Relaxed structures from a DFT study of Se on O's site in Al2O3 (R-3c)

They can include metastable forms, forms that only their symmetry keeps from distorting, and reference structures, such as a clean host or a free molecule. Many lattices were held, and may come from another functional. Learned potentials proposed many of the starting structures, and made any amorphous part.

A supercell with the defect (76 Al, 113 O and 1 Se atoms), relaxed in r2SCAN:
190
Lattice="4.7596 10.9917 -4.3321 7.1393 -9.6178 -4.3321 -11.8989 -1.374 -4.3321" pbc="T T T"
Al 0.006 -0.02 -11.142
Al 0.022 -2.777 -10.624
Al -2.353 1.363 -10.583
Al 2.424 1.392 -10.629
O -0.672 -1.293 -9.853
O -0.928 -4.133 -9.768
O -3.133 -2.907 -9.785
O 1.674 -2.869 -9.766
O 4.074 -1.268 -9.757
O -3.327 -0.033 -9.801
O 1.587 -0.038 -9.819
O -0.625 1.299 -9.837
O 4.05 1.27 -9.751
O 1.676 2.865 -9.762
O -0.918 4.133 -9.752
O -3.116 -5.398 -9.745
O 6.226 0.007 -9.742
O -3.09 2.847 -9.727
O -3.106 5.387 -9.748
Al -2.37 -1.48 -9.042
Al -4.769 -5.502 -8.904
Al -0.02 -5.488 -8.897
Al 2.472 -1.439 -8.918
Al 7.144 -1.376 -8.909
Al -4.76 2.753 -8.896
Al 0.021 2.78 -8.917
Al 4.768 2.757 -8.897
Al -2.379 6.881 -8.912
Al 0.348 0.043 -8.556
Al -4.754 -8.248 -8.424
Al -2.392 -4.162 -8.421
Al 2.368 -4.13 -8.416
Al -4.746 -0.012 -8.402
Al 4.782 0.014 -8.424
Al 9.519 -0.009 -8.431
Al 2.397 4.119 -8.421
Al -2.38 4.164 -8.435
Al -4.742 8.249 -8.445
O -3.812 -9.63 -7.612
O -6.407 -8.356 -7.584
O -1.646 -8.349 -7.588
O -4.03 -6.765 -7.579
O 0.726 -6.749 -7.574
O -6.223 -5.5 -7.585
O -1.461 -5.513 -7.582
O 3.292 -5.474 -7.553
O -4.044 -4.247 -7.582
O 0.72 -4.227 -7.58
O 5.496 -4.228 -7.571
O -1.663 -2.709 -7.604
O 3.142 -2.655 -7.592
O -6.436 -2.645 -7.581
O 7.864 -2.644 -7.59
O -3.902 -1.417 -7.556
O 1.007 -1.406 -7.622
O 5.683 -1.375 -7.583
O 10.442 -1.39 -7.604
O -6.416 -0.111 -7.578
O 3.134 -0.108 -7.586
O 7.867 -0.12 -7.59
Se -1.572 0.026 -7.581
O 5.502 1.491 -7.575
O 10.248 1.482 -7.599
O 0.837 1.557 -7.626
O -6.255 2.768 -7.567
O 3.333 2.761 -7.577
O 8.068 2.753 -7.578
O -4.036 4.028 -7.579
O 0.749 4.035 -7.58
O 5.502 4.018 -7.569
O -6.399 5.608 -7.591
O -1.644 5.633 -7.586
O 3.115 5.604 -7.577
O -3.828 6.878 -7.59
O 0.922 6.865 -7.571
O -6.387 8.125 -7.629
O -1.646 8.138 -7.583
O -4 9.735 -7.608
O -4.103 1.541 -7.537
O -1.445 2.874 -7.535
Al 9.516 -2.759 -6.755
Al -0.024 -2.735 -6.756
Al -7.134 -6.876 -6.743
Al -2.38 -6.871 -6.734
Al 2.369 -6.853 -6.718
Al -4.801 -2.771 -6.743
Al 4.766 -2.75 -6.734
Al -7.159 1.367 -6.74
Al 2.426 1.393 -6.729
Al 7.148 1.373 -6.738
Al -4.744 5.512 -6.743
Al 0.005 5.503 -6.736
Al 4.766 5.498 -6.738
Al -2.366 9.619 -6.743
Al -2.515 1.696 -6.605
Al -4.757 -5.497 -6.262
Al -0.002 -5.488 -6.252
Al -7.143 -1.37 -6.26
Al 2.382 -1.374 -6.264
Al 7.116 -1.379 -6.274
Al -9.527 2.745 -6.257
Al -2.359 6.867 -6.269
Al 2.382 6.868 -6.251
Al 7.143 6.868 -6.263
Al 2.383 -9.605 -6.237
Al 4.754 -5.495 -6.234
Al -4.865 2.786 -6.242
Al 0.022 2.777 -6.244
Al 4.78 2.757 -6.248
Al -2.481 -1.418 -6.122
O 4.033 -9.73 -5.409
O 1.65 -8.124 -5.397
O 6.41 -8.134 -5.415
O -0.913 -6.865 -5.41
O 3.834 -6.862 -5.397
O -3.108 -5.61 -5.415
O 1.647 -5.601 -5.407
O 6.409 -5.609 -5.408
O -5.499 -4.017 -5.422
O -0.736 -4.019 -5.409
O 4.029 -4.008 -5.407
O -3.334 -2.789 -5.375
O 6.212 -2.751 -5.416
O -8.061 -2.748 -5.426
O 1.456 -2.745 -5.427
O -10.241 -1.487 -5.431
O -5.505 -1.488 -5.397
O -0.746 -1.524 -5.36
O 4.026 -1.485 -5.42
O -7.875 0.114 -5.425
O 1.632 0.121 -5.435
O 6.402 0.103 -5.417
O -10.443 1.373 -5.42
O -5.713 1.386 -5.396
O 3.843 1.379 -5.415
O -7.881 2.641 -5.411
O 1.664 2.645 -5.412
O 6.417 2.639 -5.398
O 4.036 4.236 -5.412
O -5.516 4.257 -5.405
O -0.727 4.255 -5.397
O -3.295 5.505 -5.416
O 1.466 5.496 -5.411
O 6.223 5.496 -5.412
O -0.721 6.764 -5.418
O 4.037 6.757 -5.419
O 1.653 8.352 -5.414
O 6.418 8.351 -5.432
O 3.839 9.616 -5.42
O -3.166 0.146 -5.309
O -0.941 1.48 -5.325
O -3.205 2.727 -5.342
Al 4.757 -8.242 -4.568
Al -2.375 -4.145 -4.554
Al 2.372 -4.115 -4.576
Al -9.518 -0.003 -4.594
Al -0.022 0.016 -4.578
Al 4.759 -0.001 -4.574
Al 2.386 4.125 -4.569
Al 4.77 8.248 -4.593
Al -4.8 0.007 -4.539
Al -2.379 4.165 -4.532
Al 2.387 -6.867 -4.078
Al -4.764 -2.752 -4.077
Al 4.75 -2.753 -4.093
Al -0.002 -2.748 -4.089
Al -7.146 1.389 -4.09
Al 2.37 1.374 -4.09
Al 0.006 5.495 -4.092
Al 4.752 5.504 -4.096
Al -2.4 1.368 -4.019
O 0.923 -4.121 -3.251
O 3.105 -2.861 -3.255
O 0.73 -1.259 -3.251
O 3.295 0.002 -3.26
O 3.102 5.381 -3.255
O 3.112 -5.383 -3.24
O -1.655 -2.868 -3.237
O -4.042 -1.268 -3.226
O -6.223 0.012 -3.242
O -1.46 -0.003 -3.23
O -4.049 1.28 -3.2
O 0.726 1.264 -3.245
O -1.673 2.874 -3.217
O 3.101 2.857 -3.249
O 0.918 4.12 -3.247
Al -2.385 -1.382 -2.399
Al 2.376 -1.375 -2.421
Al -0.006 2.749 -2.405
Al 0.002 -0.003 -1.929
